Relaxed surfaces of Zr3LiPd2N (Fd-3m)

Miller indices refer to the conventional cell with roughly a = 12.1 Å. A slab's termination, or an adsorbate's site, needn't be the most stable one. Unless it was free, the lattice is the bulk crystal's, which may come from another functional.

A (111) slab (8 Li, 8 N, 16 Pd and 24 Zr atoms), relaxed in r2SCAN with the first 21 atoms held:
56
Lattice="8.5529 0 0 -4.2764 7.407 0 0 0 28.0836" pbc="T T F"
Zr 2.138 1.85 11.43
Zr 0.533 4.63 11.43
Zr 3.744 4.63 11.43
Pd -2.138 4.517 13.025
Pd -3.572 7 13.025
Pd -0.704 7 13.025
Zr -0.533 2.161 13.175
Zr 4.809 2.161 13.175
Zr 2.138 6.788 13.175
Pd 2.138 3.704 13.6
Li 2.138 1.235 14.483
N 6.415 1.235 14.483
Li 0 4.938 14.483
Li 4.276 4.938 14.483
Pd -2.138 6.173 15.367
Zr 4.809 0.308 15.791
Zr 8.02 0.308 15.791
Zr 6.415 3.088 15.791
Pd 0.704 2.876 15.942
Pd 3.572 2.876 15.942
Pd 2.138 5.359 15.942
Li -2.138 3.836 7.347
Li -4.162 7.341 7.347
Li -0.115 7.341 7.347
N 2.138 3.704 7.851
Pd 6.415 1.235 8.411
Zr 0.566 2.796 8.803
Zr 3.71 2.796 8.803
Zr 2.138 5.519 8.803
Pd 2.138 0.378 9.098
Pd -0.742 5.366 9.098
Pd 5.018 5.366 9.098
Zr 4.81 0.308 10.517
Zr 8.019 0.308 10.517
Zr 6.415 3.088 10.517
N -0.001 2.468 10.982
N 4.278 2.468 10.982
N 2.138 6.174 10.982
Li -2.138 6.173 11.079
Zr 2.138 0.623 17.488
Zr -0.53 5.244 17.488
Zr 4.806 5.244 17.488
Li 2.138 3.704 17.925
N -2.138 3.723 17.996
N -4.26 7.397 17.996
N -0.017 7.397 17.996
Zr -0.507 2.177 18.439
Zr 4.783 2.177 18.439
Zr 2.138 6.757 18.439
Pd 2.138 2.045 19.871
Pd 0.702 4.533 19.871
Pd 3.574 4.533 19.871
Zr -2.138 4.3 20.087
Zr -3.76 7.109 20.087
Zr -0.517 7.109 20.087
Pd 6.415 1.235 20.476

A (110) slab (12 Li, 12 N, 24 Pd and 36 Zr atoms), relaxed in r2SCAN:
84
Lattice="8.5529 0 0 0 12.0956 0 0 0 29.238" pbc="T T F"
Pd 2.138 0.43 7.739
Pd 6.415 11.36 7.795
Li 2.138 3.335 8.251
N 6.415 2.73 8.475
Zr 4.827 1.473 8.763
Zr 8.003 1.473 8.763
Zr 0.488 10.59 8.84
Zr 3.788 10.59 8.84
Li 4.296 6.05 10.053
Li 8.533 6.05 10.053
Zr 6.415 3.696 10.296
Zr 2.138 0.795 10.404
Zr 2.138 8.392 10.417
Pd 4.981 8.646 10.443
Pd 7.849 8.646 10.443
Zr 6.415 11.31 10.42
N 0.015 12.072 10.372
N 4.261 12.072 10.372
Pd 0.722 3.456 10.475
Pd 3.555 3.456 10.475
Pd 2.138 5.579 11.683
Pd 6.415 6.561 11.729
Zr 4.811 1.521 11.97
Zr 8.018 1.521 11.97
Zr 0.531 10.617 12.031
Zr 3.745 10.617 12.031
N 6.415 3.042 12.466
N 2.138 9.089 12.472
Li 6.415 9.076 12.53
Li 2.138 3.051 12.554
Zr 4.813 4.569 12.975
Zr 8.017 4.569 12.975
Zr 0.525 7.544 12.976
Zr 3.752 7.544 12.976
Pd 2.138 0.535 13.195
Pd 6.415 11.608 13.226
Li 0.022 0.037 14.619
Li 4.254 0.037 14.619
Zr 6.415 2.303 14.619
Pd 0.675 2.57 14.619
Pd 3.602 2.57 14.619
Zr 2.138 5.318 14.619
N 0.004 6.063 14.619
N 4.273 6.063 14.619
Zr 6.415 6.811 14.619
Pd 4.968 9.575 14.619
Pd 7.862 9.575 14.619
Zr 2.138 9.79 14.619
Pd 2.138 0.535 16.043
Pd 6.415 11.608 16.012
Zr 4.813 4.569 16.263
Zr 8.017 4.569 16.263
Zr 0.525 7.544 16.262
Zr 3.752 7.544 16.262
Li 2.138 3.051 16.684
Li 6.415 9.076 16.708
N 6.415 3.042 16.772
N 2.138 9.089 16.766
Zr 0.531 10.617 17.207
Zr 3.745 10.617 17.207
Zr 4.811 1.521 17.268
Zr 8.018 1.521 17.268
Pd 6.415 6.561 17.509
Pd 2.138 5.579 17.555
Zr 2.138 0.795 18.834
Pd 0.722 3.456 18.763
Pd 3.555 3.456 18.763
Zr 2.138 8.392 18.821
Pd 4.981 8.646 18.795
Pd 7.849 8.646 18.795
Zr 6.415 11.31 18.818
Zr 6.415 3.696 18.942
N 0.015 12.072 18.866
N 4.261 12.072 18.866
Li 4.296 6.05 19.185
Li 8.533 6.05 19.185
Zr 0.488 10.59 20.398
Zr 3.788 10.59 20.398
Zr 4.827 1.473 20.475
Zr 8.003 1.473 20.475
N 6.415 2.73 20.763
Li 2.138 3.335 20.987
Pd 6.415 11.36 21.443
Pd 2.138 0.43 21.499

A (100) slab (8 Li, 8 N, 16 Pd and 24 Zr atoms), relaxed in r2SCAN with the first 21 atoms held:
56
Lattice="8.5529 0 0 0 8.5529 0 0 0 26.3421" pbc="T T F"
N 2.138 2.138 11.282
Li 6.415 2.138 11.282
N 2.138 6.415 11.282
Li 6.415 6.415 11.282
Pd 4.981 0 11.78
Pd 7.849 0 11.78
Zr 2.138 0 12.041
Zr 0.533 2.671 12.794
Zr 3.744 2.671 12.794
Zr 0.533 5.882 12.794
Zr 3.744 5.882 12.794
Zr 6.415 4.276 13.548
Pd 6.415 1.434 13.808
Pd 6.415 7.119 13.808
Li 0 0 14.306
Li 4.276 0 14.306
N 0 4.276 14.306
N 4.276 4.276 14.306
Pd 2.138 1.434 14.804
Pd 2.138 7.119 14.804
Zr 2.138 4.276 15.065
Zr 2.138 0 7.696
Li 4.511 4.276 7.847
Li 8.318 4.276 7.847
Pd 2.138 2.935 8.04
Pd 2.138 5.618 8.04
N 0.069 0 8.379
N 4.207 0 8.379
Zr 6.415 0 8.582
Pd 6.415 2.743 8.999
Pd 6.415 5.809 8.999
Zr 0.457 1.632 9.744
Zr 3.819 1.632 9.744
Zr 0.457 6.921 9.744
Zr 3.819 6.921 9.744
Zr 2.138 4.276 10.533
Pd 4.955 4.276 10.777
Pd 7.874 4.276 10.777
Zr 4.803 2.675 15.805
Zr 8.026 2.675 15.805
Zr 4.803 5.878 15.805
Zr 8.026 5.878 15.805
Zr 6.415 0 16.469
Pd 0.642 0 16.899
Pd 3.635 0 16.899
N 6.415 2.097 17.267
N 6.415 6.456 17.267
Li 2.138 2.112 17.425
Li 2.138 6.441 17.425
Pd 0.695 4.276 17.822
Pd 3.582 4.276 17.822
Zr 6.415 4.276 17.998
Zr 4.899 1.667 18.722
Zr 7.931 1.667 18.722
Zr 4.899 6.886 18.722
Zr 7.931 6.886 18.722

A (111) slab (8 Li, 8 N, 16 Pd and 24 Zr atoms), relaxed in r2SCAN with the first 18 atoms held:
56
Lattice="8.5529 0 0 -4.2764 7.407 0 0 0 28.9668" pbc="T T F"
Pd -0.704 2.062 13.025
Pd 4.981 2.062 13.025
Pd 2.138 6.986 13.025
Zr 2.138 1.85 13.175
Zr 0.533 4.63 13.175
Zr 3.744 4.63 13.175
Pd -2.138 6.173 13.6
Li 0 0 14.483
Li 4.276 0 14.483
Li -2.138 3.704 14.483
N 2.138 3.704 14.483
Pd 6.415 1.235 15.367
Zr 0.533 2.777 15.791
Zr 3.744 2.777 15.791
Zr 2.138 5.557 15.791
Pd 2.138 0.421 15.942
Pd -0.704 5.345 15.942
Pd 4.981 5.345 15.942
N -2.138 6.173 7.844
Pd 2.138 3.704 8.502
Zr 2.138 0.585 8.805
Zr -0.562 5.263 8.805
Zr 4.839 5.263 8.805
Pd 5.017 0.428 9.155
Pd 7.812 0.428 9.155
Pd 6.415 2.848 9.155
Zr 0.506 2.761 10.536
Zr 3.77 2.761 10.536
Zr 2.138 5.588 10.536
N 2.138 1.237 10.971
N 0.003 4.937 10.971
N 4.274 4.937 10.971
Li 6.415 1.235 11.085
Zr -2.138 4.325 11.438
Zr -3.738 7.096 11.438
Zr -0.539 7.096 11.438
Zr 4.804 0.304 17.49
Zr 8.026 0.304 17.49
Zr 6.415 3.095 17.49
N -0.014 2.461 17.981
N 4.29 2.461 17.981
Li -2.138 6.173 17.96
N 2.138 6.188 17.981
Zr 2.138 1.848 18.45
Zr 0.531 4.631 18.45
Zr 3.745 4.631 18.45
Pd -2.138 4.487 19.946
Pd -3.598 7.015 19.946
Pd -0.679 7.015 19.946
Zr -0.523 2.167 20.094
Zr 4.8 2.167 20.094
Zr 2.138 6.777 20.094
Pd 2.138 3.704 20.587
Li 2.138 1.1 21.695
Li -0.117 5.005 21.695
Li 4.393 5.005 21.695

A (511) slab (20 Li, 20 N, 40 Pd and 60 Zr atoms), relaxed in r2SCAN with the first 56 atoms held:
140
Lattice="8.5529 0 0 -4.2764 22.221 0 0 0 27.3688" pbc="T T F"
Zr 6.415 4.321 11.426
Zr 0.533 19.239 11.72
Zr 3.744 19.239 11.72
Pd 2.138 1.244 11.861
N 0 4.115 12.156
N 4.276 4.115 12.156
Li -2.138 15.226 12.156
N 2.138 15.226 12.156
Pd 6.415 6.986 12.45
Zr 0.533 11.212 12.592
Zr 3.744 11.212 12.592
Zr 2.138 3.909 12.885
Zr 4.809 2.159 13.174
Zr 8.02 2.159 13.174
Pd 6.415 9.745 13.23
Pd -0.704 17.147 13.217
Pd 4.981 17.147 13.217
Zr 2.138 21.604 13.172
Li 0 8.23 13.319
Li 4.276 8.23 13.319
Li -2.138 19.341 13.319
N 2.138 19.341 13.319
Pd 2.138 6.715 13.408
Pd -3.572 21.534 13.422
Pd -0.704 21.534 13.422
Zr 0.533 14.301 13.465
Zr 3.744 14.301 13.465
Zr 2.138 17.077 13.467
Zr -2.138 12.551 13.754
Zr -0.533 5.248 14.047
Zr 4.809 5.248 14.047
Pd 2.138 9.474 14.189
Li 2.138 1.235 14.483
N 6.415 1.235 14.483
N 0 12.345 14.483
N 4.276 12.345 14.483
Pd -2.138 15.216 14.778
Zr 0.533 19.442 14.919
Zr 3.744 19.442 14.919
Zr 2.138 12.139 15.213
Pd 0.704 3.156 15.545
Pd 3.572 3.156 15.545
Zr 6.415 7.613 15.499
Zr -0.533 10.389 15.501
Zr 4.809 10.389 15.501
Li 2.138 5.35 15.647
N 6.415 5.35 15.647
Li 0 16.46 15.647
Li 4.276 16.46 15.647
Pd -2.138 17.975 15.558
Pd 0.704 7.543 15.75
Pd 3.572 7.543 15.75
Pd 2.138 14.945 15.736
Zr 4.809 0.31 15.793
Zr 8.02 0.31 15.793
Zr 6.415 3.086 15.795
Li 2.138 21.068 7.149
Zr -0.46 17.111 8.073
Zr 4.736 17.111 8.073
Li 6.415 2.823 8.211
Pd 2.138 12.727 8.153
Li -0.134 13.98 8.423
Li 4.41 13.98 8.423
Zr 2.138 5.002 8.619
Zr 0.626 7.756 8.586
Zr 3.65 7.756 8.586
Pd 2.138 15.55 8.568
Pd 4.855 0.513 8.75
Pd 7.974 0.513 8.75
Zr 2.138 0.808 8.804
N 2.138 2.877 8.812
Pd -0.767 5.196 8.918
Pd 5.043 5.196 8.918
Zr -3.794 20.12 8.867
Zr -0.483 20.12 8.867
Pd -2.138 12.29 8.966
Zr 2.138 18.311 9.165
Zr 0.48 11.032 9.475
Zr 3.796 11.032 9.475
Pd -2.138 15.331 9.504
Li 6.415 7.144 9.785
N 2.138 6.953 9.88
N -0.037 18.129 9.868
N 4.313 18.129 9.868
Pd 2.138 20.94 10.095
Zr 0.466 2.957 10.244
Zr 3.811 2.957 10.244
Zr -2.138 17.92 10.623
Pd 6.415 1.563 10.829
Zr 2.138 13.381 10.801
Zr 0.529 16.133 10.845
Zr 3.747 16.133 10.845
Pd -0.613 8.882 10.864
Pd 4.89 8.882 10.864
N 2.138 11.072 10.945
Li 6.415 11.011 11.029
Pd -2.138 20.727 11.005
Pd -0.696 13.295 11.071
Pd 4.972 13.295 11.071
Li -4.257 22.219 11.052
Li -0.019 22.219 11.052
Zr 0.534 6.063 11.158
Zr 3.743 6.063 11.158
Zr 2.138 8.841 11.184
Zr -2.138 20.7 16.082
Zr -0.476 13.514 16.424
Zr 4.753 13.514 16.424
Pd 2.138 17.749 16.591
N 6.415 9.497 16.826
N -0.028 20.539 16.794
N 4.304 20.539 16.794
Li 2.138 9.328 16.899
Pd 2.138 1.126 17.133
Zr -0.485 5.45 17.235
Zr 4.762 5.45 17.235
Zr 2.138 20.381 17.476
Pd 2.138 4.154 17.674
Pd 0.754 11.289 17.724
Pd 3.522 11.289 17.724
N -2.138 13.533 17.823
Pd 0.646 15.803 17.845
Pd 3.631 15.803 17.845
Zr -2.138 15.755 17.91
Zr -0.525 18.536 17.921
Zr 4.802 18.536 17.921
Zr -2.138 11.442 18.042
Pd 6.415 0.968 18.056
Zr -0.56 8.581 18.106
Zr 4.836 8.581 18.106
Li 0.14 2.519 18.259
Li 4.136 2.519 18.259
Li 2.138 13.589 18.45
Pd 6.415 3.696 18.563
Zr -3.856 21.627 18.558
Zr -0.421 21.627 18.558
Zr 2.138 6.546 18.692
N -2.138 17.616 18.79
N -0.049 6.72 19.042
N 4.325 6.72 19.042
Zr 6.415 6.402 19.626

A (331) slab (16 Li, 16 N, 32 Pd and 48 Zr atoms), relaxed in r2SCAN with the first 60 atoms held:
112
Lattice="8.5529 0 0 4.2764 18.6406 0 0 0 29.0868" pbc="T T F"
Li 2.138 4.415 11.768
N 6.415 4.415 11.768
Li 4.276 13.735 11.768
Li 8.553 13.735 11.768
Zr 4.809 6.009 11.94
Zr 8.02 6.009 11.94
Pd 4.981 11.277 12.348
Pd 7.849 11.277 12.348
Zr 10.691 11.53 12.288
Zr 4.809 18.518 12.29
Zr 8.02 18.518 12.29
Pd 2.138 2.118 13.034
Zr 6.415 8.587 12.982
Pd 10.691 14.549 13.05
N 4.276 7.849 13.156
N 8.553 7.849 13.156
N 6.415 17.169 13.156
Li 10.691 17.169 13.156
Pd 6.415 1.148 13.262
Zr 2.138 7.11 13.33
Pd 6.415 13.579 13.278
Zr 6.415 4.167 14.024
Pd 3.572 4.421 13.964
Pd 9.257 4.421 13.964
Zr 4.809 15.82 14.021
Zr 8.02 15.82 14.021
Zr 3.744 9.689 14.372
Zr 9.086 9.689 14.372
Li 4.276 1.962 14.543
Li 8.553 1.962 14.543
Li 6.415 11.282 14.543
N 10.691 11.282 14.543
Zr 3.744 12.876 14.715
Zr 9.086 12.876 14.715
Zr 4.809 6.745 15.065
Zr 8.02 6.745 15.065
Pd 9.257 18.144 15.123
Pd 12.125 18.144 15.123
Zr 6.415 18.398 15.063
Pd 2.138 2.776 15.825
Pd 6.415 8.986 15.808
Zr 10.691 15.454 15.757
Li 2.138 5.396 15.931
N 6.415 5.396 15.931
N 4.276 14.716 15.931
N 8.553 14.716 15.931
Pd 2.138 8.016 16.037
Pd 6.415 1.806 16.053
Zr 6.415 13.978 16.105
Pd 4.981 11.288 16.739
Pd 7.849 11.288 16.739
Zr 4.809 4.047 16.796
Zr 8.02 4.047 16.796
Zr 10.691 11.035 16.799
Zr 4.809 16.556 17.147
Zr 8.02 16.556 17.147
Li 4.276 8.83 17.318
Li 8.553 8.83 17.318
N 6.415 18.15 17.318
Li 10.691 18.15 17.318
Pd 2.138 0.834 7.729
Pd 10.691 18.489 7.97
Zr 4.785 2.08 8.572
Zr 8.045 2.08 8.572
Li 10.691 15.77 9.132
Zr 4.776 17.87 9.193
Zr 8.054 17.87 9.193
Zr 6.415 4.675 9.606
Pd 3.583 4.391 9.699
Pd 9.246 4.391 9.699
Zr 2.138 1.834 10.246
N 4.274 1.008 10.395
N 8.555 1.008 10.395
Pd 6.415 7.649 10.359
Zr 6.415 0.21 10.608
Pd 2.138 6.692 10.618
Zr 3.789 8.914 11.285
Zr 9.04 8.914 11.285
Zr 6.415 16 11.28
Pd 9.224 16.259 11.251
Pd 12.159 16.259 11.251
Zr 4.808 2.81 11.661
Zr 8.022 2.81 11.661
Zr 0.535 1.106 17.471
Zr 3.742 1.106 17.471
Pd 3.543 6.269 17.767
Pd 9.287 6.269 17.767
Zr 3.712 13.583 17.838
Zr 9.118 13.583 17.838
Zr 6.415 6.558 17.882
N 10.691 12.386 18.363
Zr 2.138 3.686 18.504
Pd 10.691 15.92 18.486
N 4.275 2.937 18.707
N 8.554 2.937 18.707
Pd 6.415 14.887 18.757
Zr 6.415 2.18 18.878
Li 6.415 12.083 18.901
Pd 9.259 18.166 19.38
Pd 12.123 18.166 19.38
Zr 6.415 17.966 19.593
Zr 4.819 4.784 19.891
Zr 8.01 4.784 19.891
N 6.415 6.075 19.888
Li 4.2 15.681 20.257
Li 8.629 15.681 20.257
Zr 0.536 1.82 20.608
Zr 3.74 1.82 20.608
Pd 2.138 4.129 21.102
N 2.138 0.667 21.16
Pd 6.415 2.84 21.415
Li 6.415 0.106 21.527

A (210) slab (16 Li, 16 N, 32 Pd and 48 Zr atoms), relaxed in r2SCAN with the first 46 atoms held:
112
Lattice="12.0956 0 0 -6.0478 13.5233 0 0 0 27.155" pbc="T T F"
Pd 5.55 6.984 11.541
Zr -0.758 11.495 11.549
Zr 3.782 11.495 11.549
Pd -0.498 2.482 11.557
Zr -1.512 5.407 11.886
Pd -3.522 10.135 12.002
Zr 4.536 1.013 12.227
N 3.024 2.705 12.225
Li 9.072 2.705 12.225
Zr 1.512 4.396 12.223
N 0 9.466 12.225
Li 6.048 9.466 12.225
Pd 3.522 8.798 12.448
Zr 7.56 0.002 12.564
Pd 6.546 2.927 12.893
Zr 0.758 7.438 12.901
Zr 8.313 7.438 12.901
Pd 6.546 11.948 12.909
Zr 1.512 1.35 13.238
Pd 3.522 6.078 13.355
Zr 10.584 0.339 13.575
N 0 5.409 13.578
Li 6.048 5.409 13.578
Zr 1.512 10.479 13.58
Li -3.024 12.171 13.578
N 3.024 12.171 13.578
Pd 8.574 4.741 13.8
Zr -1.512 9.469 13.917
Pd -0.498 12.394 14.246
Zr -0.758 3.381 14.254
Zr 3.782 3.381 14.254
Pd 5.55 7.891 14.262
Zr 4.536 10.816 14.591
Pd 8.574 2.021 14.707
N 0 1.352 14.93
Li 6.048 1.352 14.93
Zr -1.512 6.422 14.932
N -3.024 8.114 14.93
Li 3.024 8.114 14.93
Zr 7.56 9.806 14.928
Pd 3.522 0.684 15.153
Zr 1.512 5.412 15.269
Pd 6.546 3.834 15.614
Pd 0.498 8.337 15.598
Zr -5.289 12.847 15.606
Zr 2.265 12.847 15.606
Pd 6.512 1.232 7.715
Zr 7.52 4.072 8.039
Zr 4.574 3.142 8.303
Zr 5.395 6.053 8.859
Zr -2.363 6.215 8.971
Pd -0.676 10.638 9.03
Li -3.256 10.851 9.148
Zr -1.382 13.496 9.209
Li -0.047 3.971 9.297
Pd 2.519 4.644 9.454
Zr 1.607 12.421 9.542
N 6.075 4.062 9.637
N 2.909 10.703 9.627
Zr 4.495 9.302 9.728
Pd 9.511 3.447 9.861
Zr 7.519 8.131 9.889
Zr 6.882 2.026 10.248
Pd 0.427 6.512 10.205
Zr 2.325 2.018 10.269
Pd 6.54 10.795 10.341
Zr 1.411 9.434 10.514
Li 5.998 13.456 10.534
Pd 9.5 0.756 10.753
Li 3.001 6.779 10.764
N 0.037 13.505 10.841
N 9.018 6.757 10.897
Zr -1.575 8.461 10.869
Zr 7.555 5.067 10.983
Pd -3.475 12.863 11.055
Zr 4.555 4.081 11.26
Zr 7.544 6.754 15.925
Pd -2.561 11.49 15.977
Li 9.026 4.015 16.194
Zr 4.594 5.68 16.236
Zr 1.52 2.346 16.319
N 3.063 4.029 16.292
N 6.011 10.825 16.298
Pd 2.584 10.074 16.373
Li 0.043 10.847 16.594
Zr 10.56 1.399 16.658
Pd -0.382 13.467 16.758
Zr 5.224 8.792 16.92
Pd -0.437 4.343 16.979
Zr -2.355 8.828 16.984
Pd 2.601 7.361 17.337
Zr 4.633 2.631 17.425
N 3.143 13.484 17.499
N 6.034 6.723 17.584
Zr 4.475 11.878 17.635
Pd -2.57 6.035 17.682
Li 0.002 6.898 17.859
Li -2.759 13.356 17.888
Zr 7.631 1.444 17.96
Zr -4.609 10.767 17.989
Pd 0.632 0.168 18.134
Zr 2.293 4.698 18.16
Zr 6.887 4.65 18.341
Pd 9.522 3.364 18.401
N 6.234 2.75 18.685
N -3.298 9.368 18.732
Pd 2.382 2.133 18.912
Zr 7.532 7.768 18.899
Li 2.557 9.418 18.969
Zr 4.627 6.742 19.192
Li -0.227 2.635 19.28
Pd 5.222 9.543 19.407

A (311) slab (12 Li, 12 N, 24 Pd and 36 Zr atoms), relaxed in r2SCAN with the first 31 atoms held:
84
Lattice="8.5529 0 0 -4.2764 14.1833 0 0 0 27.0028" pbc="T T F"
Pd 2.138 6.227 12.048
Zr 0.533 10.797 11.98
Zr 3.744 10.797 11.98
Li 2.138 0.645 12.209
N 6.415 0.645 12.209
Li 0 7.736 12.209
Li 4.276 7.736 12.209
Zr -0.533 4.676 12.438
Zr 4.809 4.676 12.438
Pd -2.138 9.246 12.37
Pd 2.138 8.821 13.271
Zr -2.138 11.928 13.346
Zr 0.533 13.701 13.349
Zr 3.744 13.701 13.349
Pd 0.704 2.366 13.571
Pd 3.572 2.366 13.571
Zr 6.415 2.255 13.807
Li 2.138 4.513 14.032
N 6.415 4.513 14.032
N 0 11.605 14.032
N 4.276 11.605 14.032
Zr 6.415 6.77 14.258
Pd 0.704 6.659 14.494
Pd 3.572 6.659 14.494
Zr -0.533 9.508 14.715
Zr 4.809 9.508 14.715
Zr 2.138 11.281 14.718
Pd 2.138 0.205 14.794
Zr -0.533 4.35 15.627
Zr 4.809 4.35 15.627
Pd 2.138 13.963 15.695
Pd 2.138 12.986 7.859
Li -2.138 7.479 8.209
Li -4.13 14.147 8.33
Li -0.147 14.147 8.33
Zr 0.448 3.146 8.493
Zr 3.829 3.146 8.493
Pd -2.138 12.404 8.598
Pd 6.415 1.534 8.738
Zr 0.525 11.047 8.86
Zr 3.752 11.047 8.86
Pd 2.138 1.179 9.626
Zr 0.473 5.997 9.699
Zr 3.803 5.997 9.699
Zr 6.415 4.205 9.775
Pd -0.562 8.743 9.995
Pd 4.838 8.743 9.995
Zr 2.138 8.687 10.256
N 0.037 3.886 10.427
N 4.239 3.886 10.427
Li -2.138 10.813 10.389
N 2.138 10.958 10.354
Zr 2.138 13.238 10.564
Pd -3.6 13.062 10.806
Pd -0.677 13.062 10.806
Pd 6.415 6.679 11.011
Zr -0.527 1.762 11.067
Zr 4.803 1.762 11.067
Zr 2.138 3.575 11.13
Li 0.058 1.322 15.81
Li 4.219 1.322 15.81
Li 2.138 8.302 15.883
N -2.138 8.399 15.885
Pd 2.138 2.858 15.969
Zr -0.484 12.472 16.147
Zr 4.761 12.472 16.147
Pd 6.415 2.467 17.018
Zr 2.138 5.4 17.031
Zr -0.567 7.27 17.017
Zr 4.843 7.27 17.017
Pd 0.739 10.026 17.061
Pd 3.537 10.026 17.061
Zr -2.138 10.128 17.389
N -2.138 12.25 17.529
N 0.008 5.206 17.743
N 4.269 5.206 17.743
Pd 4.892 0.339 17.884
Pd 7.937 0.339 17.884
Zr 2.138 0.244 18.069
Li 2.138 12.2 18.119
Zr 0.535 3.033 18.295
Zr 3.741 3.033 18.295
Zr 6.415 5.024 18.26
N 2.138 2.056 19.134

A (511) slab (20 Li, 20 N, 40 Pd and 60 Zr atoms), relaxed in r2SCAN with the first 45 atoms held:
140
Lattice="8.5529 0 0 -4.2764 22.221 0 0 0 26.3446" pbc="T T F"
Zr 2.138 0.617 11.14
Pd -0.704 5.074 11.094
Pd 4.981 5.074 11.094
Zr -3.744 20.062 11.138
Zr -0.533 20.062 11.138
Zr 2.138 18.312 11.426
Zr 0.533 11.009 11.72
Zr 3.744 11.009 11.72
Pd -2.138 15.235 11.861
N 2.138 6.996 12.156
Li 6.415 6.996 12.156
N 0 18.106 12.156
N 4.276 18.106 12.156
Pd 2.138 20.977 12.45
Zr 0.533 2.982 12.592
Zr 3.744 2.982 12.592
Zr -2.138 17.9 12.885
Pd 6.415 1.515 13.23
Pd -0.704 8.917 13.217
Pd 4.981 8.917 13.217
Zr 2.138 13.374 13.172
Zr 0.533 16.15 13.174
Zr 3.744 16.15 13.174
Li 0 0 13.319
Li 4.276 0 13.319
Li -2.138 11.111 13.319
N 2.138 11.111 13.319
Pd -0.704 13.304 13.422
Pd 4.981 13.304 13.422
Pd -2.138 20.706 13.408
Zr 0.533 6.071 13.465
Zr 3.744 6.071 13.465
Zr 2.138 8.847 13.467
Zr 6.415 4.321 13.754
Zr 0.533 19.239 14.047
Zr 3.744 19.239 14.047
Pd 2.138 1.244 14.189
N 0 4.115 14.483
N 4.276 4.115 14.483
Li -2.138 15.226 14.483
N 2.138 15.226 14.483
Pd 6.415 6.986 14.778
Zr 0.533 11.212 14.919
Zr 3.744 11.212 14.919
Zr 2.138 3.909 15.213
Li 2.138 12.932 7.196
N -0.178 1.383 7.844
N 4.454 1.383 7.844
N -2.138 12.852 7.862
Zr -0.408 8.885 8.082
Zr 4.685 8.885 8.082
Pd 2.138 4.678 8.154
Zr -2.138 14.863 8.237
Li 2.138 16.812 8.192
Li -0.178 5.75 8.415
Li 4.455 5.75 8.415
Zr 6.415 1.472 8.533
Zr -3.691 21.849 8.477
Zr -0.586 21.849 8.477
Pd 2.138 7.4 8.58
Zr -2.138 19.049 8.615
Zr -0.553 11.981 8.798
Zr 4.829 11.981 8.798
Pd 0.627 14.644 8.789
Pd 3.649 14.644 8.789
N -2.138 16.959 8.774
Pd 0.749 19.137 8.925
Pd 3.528 19.137 8.925
Pd 6.415 4.043 9.066
Zr 0.56 2.751 9.218
Zr 3.716 2.751 9.218
Zr 2.138 10.13 9.169
Pd 6.415 7.146 9.502
N -0.024 9.927 9.852
N 4.3 9.927 9.852
N -2.138 20.934 9.869
Li 2.138 20.995 9.853
Pd 2.138 12.748 10.067
Zr -0.508 16.904 10.209
Zr 4.784 16.904 10.209
Zr 6.415 9.737 10.573
Zr 2.138 5.126 10.823
Pd 4.949 0.648 10.944
Pd 7.88 0.648 10.944
Zr 0.525 7.9 10.855
Zr 3.752 7.9 10.855
Pd 2.138 15.54 10.922
N 2.138 2.867 10.968
Li -0.092 13.984 11.009
Li 4.368 13.984 11.009
Li 6.415 2.847 11.125
Pd -2.138 12.396 11.15
Zr 4.805 2.159 15.487
Zr 8.024 2.159 15.487
Li -2.138 19.342 15.498
Zr 2.138 21.62 15.463
Li -0.018 8.247 15.597
Li 4.294 8.247 15.597
Pd -0.685 17.118 15.573
Pd 4.962 17.118 15.573
Pd 6.415 9.735 15.652
N 2.138 19.392 15.683
Pd -3.579 21.577 15.733
Pd -0.698 21.577 15.733
Pd 2.138 6.677 15.793
Zr 0.525 14.319 15.793
Zr 3.751 14.319 15.793
Zr 2.138 17.09 15.854
Zr -2.138 12.515 16.03
Zr -0.465 5.275 16.399
Zr 4.742 5.275 16.399
Pd 2.138 9.506 16.537
Li 2.138 1.256 16.813
N 6.415 1.256 16.772
N -0.038 12.316 16.773
N 4.315 12.316 16.773
Pd -2.138 15.114 17.106
Zr 0.554 19.48 17.273
Zr 3.722 19.48 17.273
Zr 2.138 12.138 17.467
Pd -2.138 18.291 17.631
Pd 0.737 3.067 17.733
Pd 3.54 3.067 17.733
N 6.415 5.35 17.822
Zr 6.415 7.448 17.767
Zr -0.464 10.34 17.824
Zr 4.741 10.34 17.824
Pd 0.571 7.684 17.872
Pd 3.705 7.684 17.872
Zr 6.415 3.21 18.02
Zr -2.138 20.859 17.967
Zr 4.906 0.386 18.12
Zr 7.924 0.386 18.12
Pd 2.138 14.889 18.062
Li -0.154 16.501 18.229
Li 4.43 16.501 18.229
Li 2.138 5.408 18.423
Pd 2.138 17.676 18.53
Zr -0.472 13.343 18.567
Zr 4.749 13.343 18.567
